Relaxed point defects in Ir3Si5 (P21/c)

Each is one defect in a periodic cell, named by the atoms that it adds and removes. Nearby atoms may have rearranged, and its site needn't be the most stable one. Unless it was free, the lattice is the bulk crystal's, which may come from another functional.

One interstitial Li atom (Ir48LiSi80, charge -1), relaxed in r2SCAN:
129
Lattice="-5.1598 0 10.3474 -12.8536 0 0.0011 0 -14.2235 0" pbc="T T T"
Ir -7.971 -9.481 0.081
Ir -1.546 -9.452 0.058
Si -10.655 -0.884 0.073
Si -4.226 -0.889 0.075
Li -9.265 -3.328 0.403
Si -0.833 -4.872 0.686
Si -2.069 -7.266 0.768
Si -7.215 -4.939 0.798
Si -13.015 -12.085 0.939
Si -6.592 -12.077 0.941
Si -8.493 -7.314 0.862
Ir -10.674 -12.823 1.144
Ir -4.253 -12.822 1.147
Ir -10.643 -8.472 1.085
Ir -4.201 -8.446 1.066
Si -1.436 -1.59 1.111
Si -7.83 -1.517 1.151
Ir -12.011 -2.365 1.379
Ir -5.604 -2.361 1.374
Si -9.633 -10.652 1.507
Si -3.21 -10.642 1.494
Si -11.625 -6.346 1.701
Si -5.193 -6.323 1.704
Si -12.905 -8.676 1.776
Si -6.47 -8.679 1.791
Si -3.875 -3.966 1.975
Si -12.246 -0.163 2.112
Si -5.804 -0.163 2.136
Si -10.423 -4.084 2.221
Ir -1.691 -13.58 2.331
Ir -8.107 -13.591 2.359
Ir -1.58 -3.571 2.487
Ir -8.029 -3.58 2.557
Ir -13.864 -10.697 2.651
Ir -7.435 -10.709 2.671
Ir -13.769 -6.508 2.782
Ir -7.34 -6.514 2.864
Si -3.215 -7.313 3.04
Si -9.634 -7.307 3.071
Si -11.568 -11.094 3.176
Si -5.139 -11.103 3.184
Si -8.983 -1.533 3.403
Si -2.543 -1.52 3.379
Si -10.267 -13.399 3.464
Si -3.83 -13.416 3.465
Si -12.283 -3.509 3.721
Si -5.823 -3.535 3.682
Ir -9.848 -9.483 3.834
Ir -3.408 -9.487 3.824
Ir -4.831 -5.752 4.003
Ir -11.208 -5.71 4.031
Si -13.988 -8.716 4.066
Si -7.565 -8.737 4.072
Si -2.525 -5.036 4.057
Ir -11.248 -1.299 4.092
Ir -4.821 -1.337 4.097
Si -8.847 -5.002 4.256
Si -13.382 -0.073 4.361
Si -6.957 -0.148 4.393
Si -14.63 -11.952 4.48
Si -8.195 -11.981 4.488
Si -11.238 -7.995 5.107
Si -4.802 -8.016 5.101
Ir -7.487 -2.333 5.115
Ir -13.852 -2.249 5.053
Ir -10.548 -11.881 5.245
Ir -4.123 -11.898 5.239
Si -13.299 -6.188 5.207
Si -6.814 -6.231 5.296
Si -3.358 -2.299 5.829
Si -9.84 -2.228 5.88
Si -11.065 -14.067 5.961
Si -4.617 -14.094 5.962
Si -9.18 -9.235 6.136
Ir -13.191 -12.86 6.241
Ir -6.763 -12.903 6.25
Si -15.585 -9.172 6.157
Ir -14.752 -4.631 6.247
Ir -13.265 -8.462 6.348
Ir -6.839 -8.52 6.345
Si -10.486 -5.519 6.318
Si -4.094 -5.515 6.271
Ir -8.198 -4.746 6.558
Si -12.223 -10.664 6.674
Si -5.781 -10.698 6.667
Si -14.165 -0.79 6.876
Si -7.756 -0.805 6.885
Si -15.463 -12.663 6.953
Si -9.041 -12.666 6.955
Si -12.893 -3.139 7.058
Si -6.467 -3.121 7.169
Si -8.419 -6.942 7.312
Si -14.777 -6.737 7.326
Ir -10.712 -7.724 7.541
Ir -4.251 -7.692 7.541
Ir -10.613 -3.526 7.686
Ir -4.181 -3.51 7.674
Ir -16.44 -10.622 7.818
Ir -10.021 -10.632 7.827
Ir -16.322 -0.616 7.992
Ir -9.909 -0.617 7.99
Si -12.206 -14.052 8.212
Si -5.759 -14.054 8.224
Si -14.145 -10.205 8.346
Si -7.718 -10.227 8.338
Si -6.404 -7.906 8.644
Si -11.618 -5.53 8.596
Si -5.128 -5.539 8.582
Si -14.74 -3.723 8.553
Si -12.871 -7.888 8.688
Si -8.4 -3.577 8.853
Ir -12.424 -11.858 8.97
Ir -5.99 -11.856 8.968
Si -16.559 -12.608 9.215
Si -10.148 -12.617 9.221
Ir -13.766 -1.384 9.203
Ir -7.342 -1.398 9.196
Ir -7.421 -5.783 9.271
Ir -13.819 -5.825 9.442
Si -11.445 -2.14 9.395
Si -4.987 -2.15 9.401
Si -10.792 -9.353 9.641
Si -17.198 -9.345 9.638
Si -15.936 -6.959 9.587
Si -9.564 -6.96 9.559
Si -7.374 -13.328 10.248
Si -13.803 -13.327 10.253
Ir -16.524 -4.799 10.323
Ir -10.056 -4.772 10.291

One interstitial Li atom (Ir96LiSi160, charge +1), relaxed in r2SCAN:
257
Lattice="-11.5866 0 10.348 14.1206 0 10.3457 1.267 14.2235 10.3469" pbc="T T T"
Ir -1.685 0.619 2.355
Si 1.313 3.119 3.174
Si 2.592 0.805 3.464
Si -1.75 2.232 4.488
Ir 2.322 2.336 5.236
Si -4.623 0.143 5.966
Si 1.805 0.147 5.961
Si 3.687 4.984 6.114
Ir 6.092 1.326 6.237
Ir -0.33 1.328 6.25
Ir -0.393 5.716 6.331
Si 0.648 3.531 6.663
Si -2.601 1.553 6.961
Si 3.823 1.554 6.951
Ir 2.162 6.497 7.528
Ir -3.582 3.59 7.826
Ir 2.846 3.59 7.819
Si -5.764 0.172 8.226
Si 0.664 0.172 8.227
Si 7.062 0.156 8.202
Si -1.285 3.989 8.35
Si 5.138 3.994 8.334
Si 0.015 6.31 8.645
Si 1.294 8.669 8.571
Ir -5.993 2.365 8.969
Ir 0.436 2.365 8.97
Ir 6.85 2.357 8.96
Si 9.067 1.506 9.19
Si -3.709 1.608 9.224
Si 2.72 1.611 9.22
Ir -0.977 8.444 9.28
Si 1.431 12.098 9.403
Si -4.335 4.874 9.646
Si 2.093 4.872 9.64
Si 8.49 4.896 9.615
Si -3.114 7.263 9.564
Si 3.312 7.26 9.558
Si -7.376 0.895 10.255
Si -0.944 0.892 10.256
Si 5.476 0.886 10.255
Si 11.93 0.863 10.268
Ir 2.799 9.451 10.284
Ir -6.688 4.774 10.409
Ir -0.261 4.775 10.409
Ir 6.161 4.77 10.401
Si -0.774 6.966 11.134
Si 5.652 6.964 11.132
Si 0.447 9.353 11.053
Si -5.323 2.126 11.289
Si 1.104 2.126 11.288
Si 7.526 2.129 11.288
Ir -2.911 5.785 11.417
Ir 3.516 5.783 11.414
Ir 9.942 5.767 11.412
Ir -9.417 1.408 11.495
Ir -2.983 1.4 11.498
Ir 3.444 1.4 11.496
Ir 9.87 1.401 11.498
Si -0.183 12.608 11.475
Ir 2.1 11.86 11.723
Si -8.359 3.583 11.832
Si -1.934 3.58 11.83
Si 4.49 3.58 11.829
Si 10.946 3.597 12.04
Si -5.182 5.557 12.124
Si 1.245 5.558 12.12
Si 7.668 5.553 12.116
Si -3.902 7.919 12.054
Si 2.526 7.918 12.052
Si 8.954 7.908 12.051
Si 3.822 10.234 12.347
Si -2.605 10.236 12.351
Si 1.873 14.052 12.471
Ir -6.852 0.615 12.696
Ir -0.422 0.616 12.699
Ir 6.007 0.617 12.696
Ir -0.31 10.634 12.875
Ir 6.117 10.63 12.869
Ir -6.162 3.522 12.992
Ir 0.265 3.524 12.992
Ir 6.69 3.523 12.993
Ir 13.138 3.526 13.022
Ir -6.048 7.728 13.168
Ir 0.378 7.729 13.166
Ir 6.807 7.722 13.163
Si -8.341 6.939 13.398
Si -1.916 6.942 13.393
Si 4.513 6.939 13.392
Si 10.939 6.939 13.398
Si -3.866 3.121 13.512
Si 2.565 3.124 13.507
Si 8.961 3.126 13.569
Si -1.287 12.668 13.747
Si 5.138 12.665 13.738
Si -2.57 0.801 13.809
Si 3.859 0.797 13.805
Si 10.285 0.804 13.816
Si -4.537 10.694 14.034
Si 1.891 10.695 14.031
Si 8.316 10.689 14.027
Ir -8.565 4.747 14.146
Ir -2.146 4.748 14.139
Ir 4.286 4.747 14.142
Ir 10.715 4.758 14.185
Si -6.282 5.501 14.393
Si 0.141 5.506 14.385
Si 6.57 5.505 14.394
Si 13.009 5.515 14.408
Ir -3.491 8.514 14.371
Ir 2.94 8.515 14.367
Ir 9.365 8.509 14.369
Ir 2.868 12.895 14.449
Ir -3.557 12.896 14.452
Si -7.578 9.241 14.579
Si -1.152 9.241 14.577
Si 5.279 9.241 14.575
Si 0.735 14.076 14.737
Si 7.155 14.073 14.726
Si -6.916 2.238 14.811
Si -0.491 2.236 14.805
Si 5.942 2.234 14.812
Si -9.944 6.222 15.432
Si -3.534 6.224 15.421
Si 2.916 6.229 15.425
Si 9.331 6.235 15.45
Ir -6.209 11.888 15.46
Ir 0.218 11.887 15.46
Ir 6.643 11.883 15.454
Ir -2.843 2.335 15.577
Ir 3.594 2.331 15.571
Ir 10.01 2.333 15.591
Si -5.53 8.006 15.611
Si 0.903 8.013 15.605
Si 7.324 8.005 15.606
Si 13.757 8.007 15.612
Si -2.134 11.985 16.228
Si 4.289 11.984 16.222
Si 10.716 11.977 16.218
Si -3.361 0.142 16.297
Si 3.072 0.144 16.305
Si -1.496 4.999 16.443
Si 4.96 4.989 16.46
Si 11.393 4.997 16.492
Ir 0.932 1.33 16.583
Ir 7.362 1.328 16.59
Si -9.193 8.724 16.647
Si -2.767 8.727 16.645
Si 3.664 8.726 16.643
Si 10.089 8.722 16.646
Ir -5.558 5.707 16.67
Ir 0.873 5.714 16.662
Ir 7.295 5.712 16.672
Ir -6.908 9.479 16.897
Ir -0.479 9.479 16.895
Ir 5.948 9.477 16.894
Ir 12.373 9.478 16.895
Si -4.509 3.526 17.006
Si 1.964 3.521 16.958
Si 8.34 3.531 17.014
Si -6.484 13.419 17.229
Si -0.055 13.417 17.23
Si 6.36 13.412 17.219
Si -1.34 1.543 17.285
Si 5.092 1.553 17.299
Si -5.186 11.101 17.524
Si 1.242 11.103 17.522
Si 7.668 11.096 17.517
Si -7.136 7.287 17.641
Si -0.709 7.293 17.64
Si 5.724 7.289 17.644
Si 12.15 7.29 17.649
Ir -2.998 6.491 17.876
Ir 3.432 6.5 17.871
Ir 9.853 6.499 17.882
Ir -9.316 10.704 18.047
Ir -2.889 10.701 18.047
Ir 3.539 10.704 18.044
Ir 9.963 10.698 18.043
Ir -2.293 3.583 18.156
Ir 4.115 3.592 18.164
Ir -2.203 13.606 18.342
Ir 4.223 13.606 18.341
Ir 10.64 13.594 18.333
Si 0.104 4.103 18.456
Si 1.925 0.18 18.564
Si 6.411 3.99 18.691
Si -3.866 8.668 18.918
Si 2.563 8.677 18.915
Si 8.987 8.667 18.919
Si -5.157 6.311 18.981
Si 1.304 6.336 18.996
Si 7.705 6.308 18.989
Si -7.118 10.644 19.207
Si -0.691 10.643 19.207
Si 5.735 10.639 19.204
Si 12.162 10.642 19.203
Ir 1.678 2.378 19.306
Ir -6.074 12.825 19.543
Ir 0.357 12.82 19.544
Ir 6.78 12.817 19.542
Ir 13.209 12.824 19.542
Si 3.97 1.617 19.565
Ir -6.137 8.44 19.624
Ir 0.289 8.439 19.623
Ir 6.716 8.441 19.626
Si -3.733 12.097 19.749
Si 2.696 12.095 19.751
Si 9.116 12.082 19.751
Si -1.843 7.254 19.907
Si 4.581 7.262 19.907
Si 3.369 4.877 19.984
Li -0.97 3.199 20.21
Ir -2.359 9.442 20.633
Ir 4.064 9.45 20.632
Ir 10.491 9.453 20.633
Ir 1.026 4.777 20.742
Si -8.111 13.335 20.784
Si -1.681 13.328 20.784
Si 4.742 13.328 20.783
Si 11.171 13.325 20.783
Si 1.712 9.35 21.4
Si -4.713 9.35 21.398
Si 8.138 9.35 21.4
Si 0.49 6.957 21.481
Si 6.921 6.965 21.482
Si 2.366 2.146 21.632
Ir 4.783 5.784 21.762
Si -5.348 12.611 21.817
Si 1.081 12.611 21.819
Si 7.507 12.611 21.819
Ir -3.062 11.854 22.067
Ir 3.366 11.856 22.07
Ir 9.794 11.861 22.07
Si 3.793 7.918 22.401
Si 2.511 5.558 22.468
Si -1.338 10.233 22.696
Si 5.09 10.235 22.696
Si -3.291 14.047 22.813
Si 3.137 14.048 22.815
Si 9.564 14.051 22.819
Ir 0.957 10.63 23.22
Ir 7.385 10.634 23.22
Ir 1.645 7.722 23.514
Si -0.022 12.666 24.087
Si 6.406 12.666 24.09
Si 3.156 10.691 24.377
Ir 4.204 8.514 24.717
Ir -2.294 12.89 24.792
Ir 4.134 12.893 24.796
Si 0.117 9.239 24.925
Si 1.997 14.074 25.076
Si 8.425 14.075 25.08
Ir 1.484 11.886 25.804
Si 5.558 11.984 26.572
Si 1.21 13.414 27.573
Si 2.51 11.099 27.867
Ir 5.487 13.614 28.688
